Relaxed structures: C2/m TaTe2(20-1) on Pm-3m MgPd(110)

4 cells of TaTe2(20-1) on 10 of MgPd(110), with [132] along [1-11]; the film is strained by +0.7% and −2.4% in the plane and +0.8% along its normal. The learned potential PET-MAD placed the film on the substrate, for up to three pairs of terminations. DFT then relaxed up to 6 Å on each side of the interface, with the rest of the substrate held and the rest of the film rigid, and the same atoms of each slab alone.

The interface (60 Mg, 60 Pd, 24 Ta and 48 Te atoms), relaxed in r2SCAN+rVV10:
192
Lattice="6.2844 8.8875 0 -12.5688 4.4437 0 0 0 38.4" pbc="T T F"
Mg -6.285 2.223 6.997
Mg -3.143 2.223 6.997
Mg -0.001 2.223 6.997
Mg -9.427 6.667 6.997
Mg -6.285 6.667 6.997
Mg -3.143 6.667 6.997
Mg -0.001 6.667 6.997
Mg 3.142 6.667 6.997
Mg -6.285 11.111 6.997
Mg -3.143 11.111 6.997
Pd -10.997 4.445 7.226
Pd -7.855 4.445 7.226
Pd -4.713 4.445 7.226
Pd -1.571 4.445 7.226
Pd 1.571 4.445 7.226
Pd -7.855 8.888 7.226
Pd -4.713 8.888 7.226
Pd -1.571 8.888 7.226
Pd 1.571 8.888 7.226
Pd 4.714 8.888 7.226
Pd -4.713 2.221 9.287
Pd -1.571 2.221 9.287
Pd 1.571 2.221 9.287
Mg -9.427 4.442 9.322
Mg -6.284 4.442 9.322
Mg -3.142 4.442 9.322
Mg 0 4.442 9.322
Mg 3.142 4.442 9.322
Pd -7.855 6.664 9.287
Pd -4.713 6.664 9.287
Pd -1.571 6.664 9.287
Pd 1.571 6.665 9.287
Pd 4.714 6.665 9.287
Mg -6.284 8.886 9.322
Mg -3.142 8.886 9.322
Mg 0 8.886 9.322
Mg 3.142 8.886 9.322
Mg 6.284 8.886 9.322
Pd -4.713 11.108 9.287
Pd -1.571 11.108 9.287
Mg -6.284 2.222 11.506
Mg -3.142 2.222 11.506
Mg 0 2.222 11.506
Pd -10.998 4.444 11.506
Pd -7.855 4.444 11.506
Pd -4.713 4.444 11.506
Pd -1.571 4.444 11.506
Pd 1.571 4.444 11.506
Mg -9.427 6.666 11.506
Mg -6.284 6.666 11.506
Mg -3.142 6.666 11.506
Mg 0 6.666 11.506
Mg 3.142 6.666 11.506
Pd -7.855 8.887 11.506
Pd -4.713 8.887 11.506
Pd -1.571 8.887 11.506
Pd 1.571 8.887 11.506
Pd 4.713 8.887 11.506
Mg -6.284 11.109 11.506
Mg -3.142 11.109 11.506
Pd -4.714 2.208 13.731
Pd -1.567 2.215 13.744
Mg -12.563 4.442 13.743
Mg -9.432 4.436 13.745
Mg -6.265 4.439 13.738
Mg -3.146 4.431 13.744
Mg 3.14 4.453 13.739
Pd -10.992 6.663 13.708
Pd -7.865 6.662 13.693
Pd -4.697 6.672 13.692
Pd -1.579 6.66 13.717
Pd 1.56 6.665 13.744
Pd 4.711 6.674 13.73
Mg -6.295 8.893 13.736
Mg -3.124 8.892 13.748
Mg -0.006 8.882 13.75
Pd -4.72 11.102 13.728
Pd -1.549 11.115 13.727
Mg -0.003 4.441 13.758
Mg 3.139 8.883 13.775
Mg 0.064 2.225 15.941
Mg -9.437 6.665 15.918
Mg -6.275 6.665 15.859
Mg -3.133 6.659 15.933
Pd -4.716 8.868 15.949
Mg -3.125 11.108 15.903
Mg -6.262 2.226 15.973
Mg -3.174 2.204 15.951
Pd -11.008 4.42 16.007
Pd -4.697 4.45 16
Pd -1.606 4.428 15.989
Pd -7.83 4.461 15.952
Pd 1.595 4.452 15.98
Mg -0.066 6.652 15.951
Mg 3.165 6.674 15.952
Pd -7.869 8.875 15.979
Pd -1.549 8.9 16.031
Pd 1.503 8.864 16.02
Pd 4.772 8.902 16.004
Mg -6.303 11.098 15.958
Pd -1.516 2.231 18.017
Pd -4.784 6.626 18.009
Pd 1.501 6.644 18.035
Pd -7.783 6.688 17.986
Pd -4.656 11.084 18.033
Mg -9.448 4.507 18.141
Mg 3.144 8.872 18.067
Pd -1.595 11.127 18.059
Pd -4.711 2.266 18.167
Mg -6.293 4.4 18.245
Mg 0.006 4.44 18.171
Pd -1.69 6.605 18.176
Pd -10.889 6.716 18.153
Mg -3.123 8.819 18.156
Mg -6.274 8.929 18.197
Pd -7.851 11.056 18.162
Mg -9.403 8.902 18.319
Mg -6.256 13.31 18.333
Mg -3.156 4.413 18.378
Mg -0.018 8.893 18.399
Te -6.312 6.709 20.378
Te -4.268 9.822 20.546
Te -1.09 2.922 20.557
Te -8.357 3.63 20.569
Te 1.041 6.06 20.595
Te 3.125 8.946 20.775
Te -2.631 6.425 20.934
Te -10.086 7.102 20.947
Te -4.764 3.353 20.997
Te -7.933 10.186 21.002
Te -0.604 9.34 21.232
Te -5.885 13.066 21.192
Ta 0.501 4.088 22.52
Ta -6.777 4.865 22.459
Ta -7.715 7.762 22.546
Ta -4.737 7.827 22.456
Ta -2.5 4.049 22.625
Ta 2.618 7.035 22.645
Ta -2.663 10.775 22.614
Ta -1.539 1.197 22.67
Ta -9.842 4.751 22.663
Ta -0.447 6.927 22.726
Ta -5.668 10.692 22.71
Ta 1.702 10.034 22.796
Te -4.516 5.482 24.038
Te -6.64 2.561 24.137
Te 2.831 4.652 24.069
Te -2.487 8.387 24.133
Te 0.764 1.781 24.175
Te 4.896 7.679 24.216
Te -8.202 5.892 24.541
Te -6.151 8.784 24.617
Te -2.989 2.247 24.74
Te -0.93 5.078 24.688
Te 1.15 8.095 24.671
Te -4.089 11.813 24.711
Te -8.339 3.88 27.548
Te 1.087 6.102 27.548
Te -9.911 7.213 27.548
Te -0.484 9.435 27.548
Te -4.814 3.44 27.609
Te -6.385 6.773 27.609
Te 3.042 8.994 27.609
Te -7.956 10.105 27.609
Te -1.037 3.121 28.085
Te -2.608 6.454 28.085
Te -4.179 9.787 28.085
Te -5.75 13.119 28.085
Ta 1.292 4.163 29.473
Ta -6.457 4.707 29.539
Ta -9.705 5.274 29.473
Ta 2.97 6.929 29.539
Ta -0.279 7.496 29.473
Ta -8.028 8.04 29.539
Ta 1.399 10.261 29.539
Ta -1.85 10.828 29.473
Ta -1.618 0.817 29.605
Ta -3.189 4.149 29.605
Ta -4.76 7.482 29.605
Ta -6.332 10.815 29.605
Te 0.709 1.864 31.028
Te -0.862 5.197 31.028
Te -2.433 8.529 31.028
Te -4.004 11.862 31.028
Te -2.983 2.216 31.529
Te -6.528 2.642 31.483
Te 2.898 4.864 31.483
Te -4.554 5.549 31.529
Te -8.099 5.975 31.483
Te 4.872 7.771 31.529
Te 1.327 8.197 31.483
Te -6.125 8.882 31.529

The strained slab of C2/m TaTe2(20-1) alone (24 Ta and 48 Te atoms), relaxed in r2SCAN+rVV10:
72
Lattice="6.2844 8.8875 0 -12.5688 4.4437 0 0 0 24" pbc="T T F"
Te -1.225 3.006 6.49
Te -4.368 9.672 6.49
Te -4.831 3.381 6.597
Te -6.434 6.751 6.593
Te 2.993 8.973 6.594
Te -7.973 10.046 6.597
Te -2.914 6.29 6.791
Te -6.056 12.956 6.791
Te -8.567 3.754 7.067
Te 0.86 5.976 7.066
Te -10.109 7.092 7.075
Te -0.683 9.314 7.075
Ta -6.275 4.768 8.502
Ta 3.152 6.989 8.502
Ta -1.546 1.201 8.581
Ta 0.305 3.686 8.634
Ta -2.826 3.929 8.582
Ta -4.689 7.866 8.581
Ta -7.827 8.102 8.566
Ta 1.6 10.324 8.565
Ta -2.837 10.351 8.634
Ta -5.968 10.594 8.582
Ta -10.65 4.815 8.661
Ta -1.222 7.037 8.66
Te -6.842 2.488 10.065
Te 2.584 4.709 10.065
Te -8.373 5.821 10.09
Te 1.054 8.043 10.09
Te -4.589 5.51 10.362
Te 4.838 7.732 10.362
Te 0.446 1.736 10.563
Te -1.104 5.048 10.566
Te -2.696 8.402 10.562
Te -4.246 11.713 10.565
Te -3.127 2.131 10.658
Te -6.269 8.797 10.658
Te -8.338 3.811 13.445
Te 1.089 6.033 13.445
Te -9.909 7.144 13.445
Te -0.482 9.366 13.445
Te -4.812 3.37 13.506
Te -6.383 6.703 13.506
Te 3.043 8.925 13.506
Te -7.955 10.036 13.506
Te -1.035 3.052 13.982
Te -2.606 6.385 13.982
Te -4.177 9.717 13.982
Te -5.748 13.05 13.982
Ta 1.294 4.093 15.37
Ta -6.455 4.637 15.435
Ta -9.704 5.204 15.37
Ta 2.971 6.859 15.435
Ta -0.277 7.426 15.37
Ta -8.026 7.97 15.435
Ta 1.4 10.192 15.435
Ta -1.848 10.759 15.37
Ta -1.617 0.747 15.502
Ta -3.188 4.08 15.502
Ta -4.759 7.413 15.502
Ta -6.33 10.746 15.502
Te 0.711 1.794 16.925
Te -0.86 5.127 16.925
Te -2.431 8.46 16.925
Te -4.002 11.793 16.925
Te -2.981 2.147 17.426
Te -6.527 2.573 17.38
Te 2.9 4.795 17.38
Te -4.553 5.48 17.426
Te -8.098 5.906 17.38
Te 4.874 7.702 17.426
Te 1.329 8.128 17.38
Te -6.124 8.813 17.426
